Relaxed surfaces of Zr4Ir2N (Fd-3m)

Miller indices refer to the conventional cell with roughly a = 12.4 Å. A slab's termination, or an adsorbate's site, needn't be the most stable one. Unless it was free, the lattice is the bulk crystal's, which may come from another functional.

A (100) slab with Ir4Zr10 beyond the crystal's formula (32 Ir, 14 N and 66 Zr atoms), relaxed in r2SCAN:
112
Lattice="12.4228 0 0 0 12.4228 0 0 0 27.4228" pbc="T T F"
Zr 7.128 1.356 7.73
Zr 2.036 1.893 7.708
Zr 4.473 4.013 7.678
Zr 11.22 5.193 7.729
Zr 4.855 11.567 7.689
Zr 1.668 4.88 8.521
Zr 7.819 10.864 8.456
Ir 11.924 2.687 8.68
Ir 5.559 8.992 8.735
Ir 9.631 0.726 8.753
Ir 3.806 6.597 8.752
Zr 12.34 12.294 8.928
Zr 6.468 6.196 9.025
Zr 2.891 9.331 8.977
Ir 2.687 12.104 9.048
N 3.064 3.137 9.117
Ir 9.219 6.127 9.135
N 0.031 6.172 9.142
N 6.211 12.396 9.143
Ir 6.401 3.422 9.234
Zr 9.124 3.406 9.228
Zr 11.079 7.817 9.661
Zr 4.584 1.531 9.788
Ir 0.395 9.791 9.951
Zr 7.688 8.594 10.546
Zr 7.734 0.722 10.696
Zr 1.519 2.36 10.677
Zr 11.699 4.643 10.72
Zr 3.859 4.674 10.695
Zr 1.531 6.995 10.698
Zr 5.426 10.851 10.658
Zr 10.098 10.895 10.665
Zr 10.855 1.539 11.376
Zr 4.615 7.785 11.38
Ir 6.494 5.821 11.714
Ir 2.583 9.595 11.735
Ir 0.295 11.964 11.691
Ir 8.936 3.396 11.872
Zr 9.181 6.091 11.873
Zr 2.959 12.26 11.986
Zr 6.25 3.128 12.078
N 6.157 9.318 12.147
N 12.419 3.072 12.17
N 3.079 6.196 12.204
N 9.288 12.401 12.174
Ir 9.576 8.804 12.304
Zr 12.262 9.178 12.432
Ir 3.568 2.524 12.644
Ir 5.67 0.427 12.706
Ir 11.884 6.509 12.705
Zr 7.73 10.864 12.9
Zr 1.559 4.658 12.965
Zr 6.933 7.755 13.639
Zr 0.762 1.518 13.686
Zr 8.555 1.518 13.737
Zr 10.87 3.834 13.711
Zr 4.659 5.473 13.711
Zr 4.659 10.074 13.711
Zr 10.87 11.753 13.711
Zr 2.384 7.755 13.784
Zr 7.758 4.658 14.458
Zr 1.587 10.864 14.523
Ir 3.647 0.427 14.717
Ir 9.856 6.509 14.718
Ir 5.749 2.524 14.779
Zr 9.477 9.178 14.991
Ir 12.164 8.804 15.119
N 6.238 6.196 15.219
N 0.029 12.401 15.249
Zr 3.067 3.128 15.344
N 9.321 3.072 15.253
N 3.16 9.318 15.276
Zr 6.358 12.26 15.436
Ir 0.381 3.396 15.551
Zr 0.136 6.091 15.55
Ir 2.824 5.821 15.708
Ir 6.734 9.595 15.688
Ir 9.022 11.964 15.732
Zr 10.884 1.539 16.046
Zr 4.702 7.785 16.043
Zr 1.583 0.722 16.726
Zr 7.798 2.36 16.745
Zr 10.041 4.643 16.703
Zr 5.458 4.674 16.728
Zr 7.786 6.995 16.725
Zr 3.891 10.851 16.764
Zr 11.642 10.895 16.758
Zr 1.629 8.594 16.877
Ir 8.923 9.791 17.472
Zr 4.733 1.531 17.635
Zr 10.661 7.817 17.762
Zr 0.193 3.406 18.195
Ir 2.916 3.422 18.189
N 6.253 3.137 18.306
Ir 0.098 6.127 18.288
N 9.286 6.172 18.281
N 3.106 12.396 18.28
Zr 2.849 6.196 18.398
Zr 6.426 9.331 18.446
Ir 6.63 12.104 18.375
Zr 9.4 12.294 18.495
Ir 12.109 0.726 18.67
Ir 9.816 2.687 18.743
Ir 5.511 6.597 18.671
Ir 3.759 8.992 18.687
Zr 7.649 4.88 18.902
Zr 1.498 10.864 18.967
Zr 2.189 1.356 19.693
Zr 7.281 1.893 19.715
Zr 4.844 4.013 19.745
Zr 10.52 5.193 19.694
Zr 4.462 11.567 19.734

A (100) slab (32 Ir, 16 N and 64 Zr atoms), relaxed in r2SCAN:
112
Lattice="12.4228 0 0 0 12.4228 0 0 0 27.4228" pbc="T T F"
Zr 7.534 2.197 7.703
Zr 5.302 4.428 7.703
Zr 10.226 4.889 7.703
Zr 7.994 7.12 7.703
Zr 4.52 1.415 8.417
Zr 11.008 7.902 8.417
Ir 2.747 3.757 8.718
Ir 0.359 5.56 8.718
Ir 8.665 9.676 8.718
Ir 6.863 12.064 8.718
Zr 9.501 0.005 8.961
Zr 12.418 2.922 8.961
Zr 3.111 6.395 8.961
Zr 6.028 9.312 8.961
Ir 9.658 2.765 9.134
N 6.189 3.083 9.115
N 9.34 6.234 9.115
Ir 5.871 6.552 9.134
N 3.171 0.066 9.169
N 12.357 9.251 9.169
Zr 1.553 10.87 9.501
Zr 7.764 4.659 9.842
Ir 11.986 0.437 9.928
Ir 3.543 8.88 9.928
Zr 2.308 1.53 10.556
Zr 0.798 7.787 10.556
Zr 10.893 10.115 10.556
Zr 4.635 11.625 10.556
Zr 6.947 1.51 10.656
Zr 4.616 3.841 10.656
Zr 10.913 5.476 10.656
Zr 8.582 7.807 10.656
Zr 1.553 4.659 11.367
Zr 7.764 10.87 11.367
Ir 9.769 0.342 11.7
Ir 12.081 2.653 11.7
Ir 3.448 6.664 11.7
Ir 5.759 8.975 11.7
Zr 9.418 3.004 12.041
Zr 6.11 6.313 12.041
N 6.237 0.004 12.159
N 3.11 3.131 12.159
N 12.419 6.186 12.159
N 9.291 9.313 12.159
Zr 2.962 9.461 12.336
Zr 0.143 12.279 12.336
Ir 0.269 9.586 12.45
Ir 2.837 12.154 12.45
Ir 6.732 3.626 12.668
Ir 8.797 5.691 12.668
Zr 4.678 1.573 12.893
Zr 10.85 7.744 12.893
Zr 7.764 0.745 13.711
Zr 1.553 2.406 13.711
Zr 3.85 4.659 13.711
Zr 11.678 4.659 13.711
Zr 1.553 6.912 13.711
Zr 7.764 8.572 13.711
Zr 5.511 10.87 13.711
Zr 10.017 10.87 13.711
Zr 10.85 1.573 14.53
Zr 4.678 7.744 14.53
Ir 8.797 3.626 14.754
Ir 6.732 5.691 14.754
Ir 2.837 9.586 14.973
Ir 0.269 12.154 14.973
Zr 0.143 9.461 15.087
Zr 2.962 12.279 15.087
N 9.291 0.004 15.264
N 12.419 3.131 15.264
N 3.11 6.186 15.264
N 6.237 9.313 15.264
Zr 6.11 3.004 15.382
Zr 9.418 6.313 15.382
Ir 5.759 0.342 15.723
Ir 3.448 2.653 15.723
Ir 12.081 6.664 15.723
Ir 9.769 8.975 15.723
Zr 1.553 4.659 16.056
Zr 7.764 10.87 16.056
Zr 8.582 1.51 16.767
Zr 10.913 3.841 16.767
Zr 4.616 5.476 16.767
Zr 6.947 7.807 16.767
Zr 0.798 1.53 16.867
Zr 2.308 7.787 16.867
Zr 4.635 10.115 16.867
Zr 10.893 11.625 16.867
Ir 3.543 0.437 17.495
Ir 11.986 8.88 17.495
Zr 7.764 4.659 17.58
Zr 1.553 10.87 17.922
N 12.357 0.066 18.253
Ir 5.871 2.765 18.288
N 9.34 3.083 18.308
N 6.189 6.234 18.308
Ir 9.658 6.552 18.288
N 3.171 9.251 18.253
Zr 6.028 0.005 18.461
Zr 3.111 2.922 18.461
Zr 12.418 6.395 18.461
Zr 9.501 9.312 18.461
Ir 0.359 3.757 18.705
Ir 2.747 5.56 18.705
Ir 6.863 9.676 18.705
Ir 8.665 12.064 18.705
Zr 11.008 1.415 19.006
Zr 4.52 7.902 19.006
Zr 7.994 2.197 19.719
Zr 10.226 4.428 19.719
Zr 5.302 4.889 19.719
Zr 7.534 7.12 19.719

A (100) slab with Ir8Zr16 beyond the crystal's formula (32 Ir, 12 N and 64 Zr atoms), relaxed in r2SCAN:
108
Lattice="12.4228 0 0 0 12.4228 0 0 0 27.4228" pbc="T T F"
Zr 7.079 1.354 7.706
Zr 2.238 1.752 7.706
Zr 4.46 3.974 7.706
Zr 4.857 11.555 7.706
Zr 1.527 4.684 8.484
Zr 7.79 10.844 8.484
Ir 9.635 0.629 8.724
Ir 12.105 2.476 8.724
Ir 3.735 6.529 8.724
Ir 5.582 8.999 8.724
Zr 9.349 3.301 8.938
Zr 6.407 6.244 8.938
Zr 2.91 9.285 8.938
Zr 12.391 12.227 8.938
Ir 6.576 3.47 9.145
Ir 2.741 12.058 9.145
N 3.089 3.122 9.151
N 6.228 12.406 9.151
Zr 4.659 1.553 9.842
Zr 10.87 7.764 9.758
Ir 8.937 5.831 9.891
Ir 0.38 9.697 9.891
Zr 11.632 4.603 10.617
Zr 1.608 7.002 10.617
Zr 7.709 8.527 10.617
Zr 10.108 10.925 10.617
Zr 7.779 0.782 10.67
Zr 1.538 2.324 10.67
Zr 3.888 4.674 10.67
Zr 5.429 10.855 10.67
Zr 10.87 1.553 11.362
Zr 4.659 7.764 11.362
Ir 8.986 3.577 11.676
Ir 6.683 5.88 11.676
Ir 2.634 9.649 11.676
Ir 0.331 11.951 11.676
Zr 6.325 3.219 12.053
Zr 2.992 12.31 12.053
N 9.299 0.041 12.162
N 0.018 3.065 12.162
N 3.147 6.193 12.162
N 6.17 9.335 12.162
Ir 12.144 6.491 12.343
Ir 9.596 9.038 12.343
Zr 9.443 6.337 12.381
Zr 12.297 9.192 12.381
Ir 5.691 0.52 12.669
Ir 3.626 2.586 12.669
Zr 1.591 4.621 12.884
Zr 7.726 10.908 12.884
Zr 0.747 1.553 13.711
Zr 8.57 1.553 13.711
Zr 10.87 3.782 13.711
Zr 4.659 5.464 13.711
Zr 2.43 7.764 13.711
Zr 6.887 7.764 13.711
Zr 4.659 10.064 13.711
Zr 10.87 11.747 13.711
Zr 7.726 4.621 14.539
Zr 1.591 10.908 14.539
Ir 3.626 0.52 14.754
Ir 5.691 2.586 14.754
Zr 12.297 6.337 15.042
Zr 9.443 9.192 15.042
Ir 9.596 6.491 15.08
Ir 12.144 9.038 15.08
N 0.018 0.041 15.261
N 9.299 3.065 15.261
N 6.17 6.193 15.261
N 3.147 9.335 15.261
Zr 2.992 3.219 15.37
Zr 6.325 12.31 15.37
Ir 0.331 3.577 15.747
Ir 2.634 5.88 15.747
Ir 6.683 9.649 15.747
Ir 8.986 11.951 15.747
Zr 10.87 1.553 16.061
Zr 4.659 7.764 16.061
Zr 1.538 0.782 16.753
Zr 7.779 2.324 16.753
Zr 10.108 4.603 16.806
Zr 5.429 4.674 16.753
Zr 7.709 7.002 16.806
Zr 1.608 8.527 16.806
Zr 3.888 10.855 16.753
Zr 11.632 10.925 16.806
Ir 0.38 5.831 17.532
Ir 8.937 9.697 17.532
Zr 4.659 1.553 17.581
Zr 10.87 7.764 17.665
N 6.228 3.122 18.271
Ir 2.741 3.47 18.278
Ir 6.576 12.058 18.278
N 3.089 12.406 18.271
Zr 12.391 3.301 18.485
Zr 2.91 6.244 18.485
Zr 6.407 9.285 18.485
Zr 9.349 12.227 18.485
Ir 12.105 0.629 18.699
Ir 9.635 2.476 18.699
Ir 5.582 6.529 18.699
Ir 3.735 8.999 18.699
Zr 7.79 4.684 18.939
Zr 1.527 10.844 18.939
Zr 2.238 1.354 19.717
Zr 7.079 1.752 19.717
Zr 4.857 3.974 19.717
Zr 4.46 11.555 19.717

A (100) slab (16 Ir, 8 N and 32 Zr atoms), relaxed in r2SCAN:
56
Lattice="8.7843 0 0 0 8.7843 0 0 0 27.4228" pbc="T T F"
Zr 3.764 2.129 7.663
Zr 3.745 6.706 7.701
Zr 1.878 4.429 8.467
Ir 4.993 4.432 8.625
Ir 4.741 0.024 8.936
Ir 7.894 4.412 8.914
Zr 6.612 1.985 9.03
N 2.211 2.293 9.039
Zr 6.612 6.834 9.013
N 2.216 6.548 9.121
Zr 2.074 0.048 9.6
Ir 8.205 8.77 9.99
Zr 0.574 2.74 10.567
Zr 3.879 2.844 10.606
Zr 0.572 6.092 10.607
Zr 3.839 6.008 10.667
Zr 6.637 4.421 11.373
Ir 6.732 1.627 11.766
Ir 6.748 7.147 11.755
Zr 4.625 8.772 11.848
N 0.038 4.398 12.174
N 4.453 4.407 12.153
Zr 0.25 0.012 12.424
Ir 2.445 1.59 12.371
Ir 2.411 7.165 12.74
Zr 2.171 4.396 12.913
Zr 4.972 2.766 13.68
Zr 8.162 2.818 13.711
Zr 4.957 6.024 13.711
Zr 8.214 6.008 13.743
Zr 6.584 0.025 14.51
Ir 3.815 8.57 14.682
Zr 2.184 1.946 14.999
Ir 0.606 8.536 15.052
N 6.582 2.158 15.248
N 6.573 6.527 15.27
Zr 2.208 6.355 15.575
Ir 0.569 4.248 15.657
Ir 3.834 4.233 15.668
Zr 6.56 4.343 16.05
Zr 4.889 1.625 16.816
Zr 4.972 7.142 16.756
Zr 8.136 7.102 16.817
Zr 8.24 1.622 16.856
Ir 2.21 2.776 17.433
Zr 2.148 0.122 17.823
N 4.433 8.765 18.302
Zr 0.211 4.368 18.393
Zr 4.146 4.368 18.41
N 8.688 8.769 18.384
Ir 6.568 3.086 18.509
Ir 2.172 6.239 18.486
Ir 6.548 5.987 18.798
Zr 6.551 0.318 18.955
Zr 4.274 7.235 19.721
Zr 0.067 7.217 19.76

A (100) slab with NZr4 beyond the crystal's formula (14 Ir, 8 N and 32 Zr atoms), relaxed in r2SCAN:
54
Lattice="8.7843 0 0 0 8.7843 0 0 0 27.4228" pbc="T T F"
Zr 3.786 2.084 7.779
Zr 3.785 6.656 7.776
Zr 1.879 4.366 8.504
Ir 4.995 4.37 8.723
Ir 7.876 4.369 8.988
N 2.18 2.213 9.134
N 2.183 6.525 9.131
Ir 4.744 8.763 9.08
Zr 6.597 1.967 9.155
Zr 6.594 6.768 9.157
Zr 2.163 8.762 9.709
Zr 0.618 2.769 10.685
Zr 3.817 2.771 10.734
Zr 0.62 5.966 10.676
Zr 3.815 5.957 10.726
Zr 6.622 4.361 11.449
Ir 6.599 1.677 11.765
Ir 6.598 7.059 11.771
Zr 8.689 8.757 11.922
Zr 4.494 8.758 11.951
N 0.057 4.368 12.241
N 4.389 4.368 12.221
Ir 2.213 1.48 12.703
Ir 2.213 7.266 12.707
Zr 2.199 4.361 13.02
Zr 4.944 2.708 13.735
Zr 8.284 2.697 13.711
Zr 4.962 6.019 13.711
Zr 8.272 6.036 13.688
Zr 6.62 8.782 14.403
Ir 0.716 8.768 14.72
Ir 3.714 8.768 14.715
N 6.612 2.139 15.182
N 6.612 6.591 15.202
Zr 2.223 2.291 15.501
Zr 2.223 6.486 15.472
Ir 0.519 4.382 15.658
Ir 3.922 4.382 15.652
Zr 6.62 4.358 15.974
Zr 5.015 1.576 16.747
Zr 8.212 1.578 16.738
Zr 5.023 7.166 16.696
Zr 8.209 7.163 16.689
Zr 2.218 0.033 17.714
N 4.455 0.013 18.292
N 8.767 0.016 18.288
Zr 0.229 4.383 18.268
Zr 4.212 4.386 18.265
Ir 2.218 6.236 18.343
Ir 6.611 3.104 18.435
Ir 6.61 5.985 18.7
Zr 6.615 0.317 18.918
Zr 0.112 7.194 19.644
Zr 4.324 7.195 19.646

A (100) slab with N4Zr10 beyond the crystal's formula (24 Ir, 16 N and 58 Zr atoms), relaxed in r2SCAN:
98
Lattice="8.7843 0 0 0 17.5685 0 0 0 27.4228" pbc="T T F"
N 2.362 10.98 8.01
N 6.422 10.98 8.01
Zr 4.392 10.98 8.63
Zr 1.604 9.397 9.069
Zr 7.181 9.397 9.069
Zr 1.604 12.564 9.069
Zr 7.181 12.564 9.069
Zr 1.563 0.451 9.276
Zr 7.221 0.451 9.276
Zr 1.563 3.941 9.276
Zr 7.221 3.941 9.276
Zr 0 6.702 10.007
Zr 0 15.258 10.007
Ir 2.595 6.481 10.132
Ir 6.189 6.481 10.132
Ir 2.595 15.479 10.132
Ir 6.189 15.479 10.132
Zr 4.392 8.47 10.374
Zr 4.392 13.49 10.374
Zr 4.392 4.471 10.611
Zr 4.392 17.49 10.611
N 0 0.008 10.681
N 0 4.384 10.681
N 0 8.843 10.677
N 0 13.117 10.677
Ir 2.776 2.196 10.8
Ir 6.008 2.196 10.8
Ir 2.971 10.98 11.146
Ir 5.813 10.98 11.146
Zr 0 10.98 11.327
Zr 0 2.196 11.445
Zr 1.599 5.029 12.223
Zr 7.186 5.029 12.223
Zr 1.651 8.296 12.172
Zr 7.134 8.296 12.172
Zr 1.651 13.665 12.172
Zr 7.134 13.665 12.172
Zr 1.599 16.932 12.223
Zr 7.186 16.932 12.223
Zr 4.392 6.672 12.964
Zr 4.392 15.288 12.964
Ir 4.392 9.394 13.073
Ir 4.392 12.567 13.073
Ir 4.392 0.512 13.271
Ir 4.392 3.88 13.271
Zr 2.196 2.196 13.711
Zr 6.588 2.196 13.711
N 2.196 6.653 13.711
N 6.588 6.653 13.711
Zr 2.196 10.98 13.711
Zr 6.588 10.98 13.711
N 2.196 15.308 13.711
N 6.588 15.308 13.711
Ir 0 0.512 14.152
Ir 0 3.88 14.152
Ir 0 9.394 14.35
Ir 0 12.567 14.35
Zr 0 6.672 14.459
Zr 0 15.288 14.459
Zr 2.793 5.029 15.2
Zr 5.991 5.029 15.2
Zr 2.793 16.932 15.2
Zr 5.991 16.932 15.2
Zr 2.742 8.296 15.25
Zr 6.043 8.296 15.25
Zr 2.742 13.665 15.25
Zr 6.043 13.665 15.25
Zr 4.392 2.196 15.978
Zr 4.392 10.98 16.096
Ir 1.421 10.98 16.277
Ir 7.363 10.98 16.277
Ir 1.616 2.196 16.622
Ir 7.169 2.196 16.622
N 4.392 0.008 16.742
N 4.392 4.384 16.742
N 4.392 8.843 16.746
N 4.392 13.117 16.746
Zr 0 4.471 16.811
Zr 0 17.49 16.811
Zr 0 8.47 17.049
Zr 0 13.49 17.049
Ir 1.797 6.481 17.29
Ir 6.987 6.481 17.29
Ir 1.797 15.479 17.29
Ir 6.987 15.479 17.29
Zr 4.392 6.702 17.416
Zr 4.392 15.258 17.416
Zr 2.829 0.451 18.147
Zr 5.955 0.451 18.147
Zr 2.829 3.941 18.147
Zr 5.955 3.941 18.147
Zr 2.788 9.397 18.354
Zr 5.996 9.397 18.354
Zr 2.788 12.564 18.354
Zr 5.996 12.564 18.354
Zr 0 10.98 18.793
N 2.03 10.98 19.413
N 6.754 10.98 19.413

A (100) slab with Ir2NZr2 beyond the crystal's formula (32 Ir, 16 N and 62 Zr atoms), relaxed in r2SCAN:
110
Lattice="12.4228 0 0 0 12.4228 0 0 0 27.4228" pbc="T T F"
Zr 7.117 1.23 7.738
Zr 4.414 3.968 7.692
Zr 2.268 1.64 7.779
Zr 1.379 4.708 8.402
Zr 7.864 10.662 8.503
Ir 9.65 0.642 8.721
Ir 12.06 2.5 8.711
Ir 3.798 6.525 8.732
Zr 3.093 9.403 8.831
Ir 5.714 8.714 8.906
Zr 12.281 12.282 8.856
Zr 9.278 3.297 8.991
N 3.069 3.076 9.113
Ir 6.519 3.337 9.077
Zr 6.458 6.061 9.063
N 0.111 6.158 9.132
N 6.313 12.35 9.135
N 9.291 9.375 9.252
Zr 10.918 7.775 9.491
Ir 2.502 12.089 9.541
Zr 4.675 1.396 9.762
Ir 0.582 9.817 9.759
Ir 8.971 5.802 10.001
Zr 1.605 7.045 10.446
Zr 5.483 10.801 10.547
Zr 3.816 4.641 10.641
Zr 11.65 4.705 10.56
Zr 7.841 8.484 10.647
Zr 10.113 10.856 10.6
Zr 7.826 0.738 10.672
Zr 1.512 2.323 10.672
Zr 10.878 1.559 11.36
Zr 4.694 7.743 11.356
Ir 2.765 9.781 11.56
Ir 0.439 12.031 11.59
Ir 9 3.593 11.748
Ir 6.759 5.894 11.797
Zr 6.336 3.246 11.967
N 3.162 6.222 12.128
Zr 3.14 0.001 12.197
N 9.343 0.031 12.187
N 0.011 3.101 12.154
Zr 0.01 9.298 12.178
N 6.229 9.332 12.203
Zr 9.532 6.395 12.427
Ir 12.222 6.616 12.372
Ir 5.807 0.572 12.572
Ir 9.741 9.101 12.62
Ir 3.646 2.674 12.709
Zr 1.563 4.658 12.88
Zr 7.733 10.872 12.879
Zr 2.402 7.761 13.647
Zr 0.736 1.557 13.718
Zr 8.581 1.557 13.704
Zr 10.87 3.801 13.711
Zr 4.659 5.451 13.711
Zr 4.659 10.011 13.711
Zr 10.87 11.712 13.711
Zr 6.915 7.761 13.776
Zr 7.754 4.658 14.542
Zr 1.584 10.872 14.544
Ir 5.671 2.674 14.714
Ir 11.999 9.101 14.803
Ir 3.51 0.572 14.85
Zr 12.208 6.395 14.996
Ir 9.518 6.616 15.051
Zr 6.177 0.001 15.226
N 12.397 0.031 15.236
N 3.088 9.332 15.22
Zr 9.307 9.298 15.244
N 9.306 3.101 15.268
N 6.155 6.222 15.295
Zr 2.981 3.246 15.456
Ir 2.558 5.894 15.626
Ir 0.317 3.593 15.675
Ir 8.878 12.031 15.833
Ir 6.552 9.781 15.863
Zr 10.862 1.559 16.063
Zr 4.623 7.743 16.067
Zr 1.491 0.738 16.751
Zr 7.805 2.323 16.751
Zr 5.501 4.641 16.782
Zr 1.477 8.484 16.776
Zr 11.627 10.856 16.823
Zr 10.09 4.705 16.863
Zr 3.834 10.801 16.875
Zr 7.712 7.045 16.977
Ir 0.346 5.802 17.422
Zr 4.642 1.396 17.661
Ir 8.735 9.817 17.663
Zr 10.822 7.775 17.931
Ir 6.815 12.089 17.882
N 0.026 9.375 18.171
N 6.248 3.076 18.309
Ir 2.798 3.337 18.346
N 9.206 6.158 18.29
N 3.004 12.35 18.288
Zr 0.039 3.297 18.431
Zr 2.859 6.061 18.36
Ir 3.603 8.714 18.517
Zr 6.224 9.403 18.591
Zr 9.459 12.282 18.567
Ir 12.09 0.642 18.702
Ir 9.68 2.5 18.712
Ir 5.519 6.525 18.69
Zr 1.453 10.662 18.92
Zr 7.939 4.708 19.021
Zr 7.05 1.64 19.643
Zr 2.2 1.23 19.684
Zr 4.903 3.968 19.73

A (100) slab (16 Ir, 8 N and 32 Zr atoms), relaxed in r2SCAN:
56
Lattice="8.7843 0 0 0 8.7843 0 0 0 27.4228" pbc="T T F"
Zr 0.546 2.811 7.86
Zr 3.846 5.973 7.86
Zr 6.588 4.392 8.527
Ir 6.791 1.562 8.709
Ir 6.385 7.222 8.709
Zr 4.364 0.211 8.861
Zr 0.028 8.573 8.861
N 8.742 4.311 9.139
N 4.434 4.473 9.139
Ir 2.01 1.513 9.602
Ir 2.382 7.271 9.602
Zr 2.196 4.392 9.818
Zr 4.93 2.785 10.56
Zr 8.246 5.999 10.56
Zr 8.214 2.654 10.71
Zr 4.962 6.13 10.71
Zr 6.588 0 11.326
Ir 3.756 0.033 11.589
Ir 0.636 8.752 11.589
N 6.581 2.172 12.169
N 6.595 6.612 12.169
Zr 2.193 2.239 12.252
Zr 2.199 6.545 12.252
Ir 0.51 4.408 12.49
Ir 3.882 4.377 12.49
Zr 6.588 4.392 12.869
Zr 4.997 1.583 13.648
Zr 8.179 7.201 13.648
Zr 8.172 1.591 13.775
Zr 5.005 7.193 13.775
Zr 2.196 0 14.553
Ir 2.181 2.706 14.933
Ir 2.212 6.078 14.933
Zr 0.043 4.395 15.17
Zr 4.349 4.389 15.17
N 8.761 0.007 15.254
N 4.416 8.777 15.254
Ir 6.621 2.832 15.833
Ir 6.555 5.952 15.833
Zr 6.588 0 16.097
Zr 3.934 1.626 16.713
Zr 0.458 7.158 16.713
Zr 0.589 1.658 16.863
Zr 3.803 7.126 16.863
Zr 2.196 4.392 17.605
Ir 5.075 4.206 17.821
Ir 8.101 4.578 17.821
N 2.277 2.154 18.284
N 2.115 6.63 18.284
Zr 6.799 2.224 18.562
Zr 6.377 6.56 18.562
Ir 5.026 0.203 18.714
Ir 8.15 8.581 18.714
Zr 2.196 0 18.895
Zr 3.777 2.742 19.563
Zr 0.615 6.042 19.563
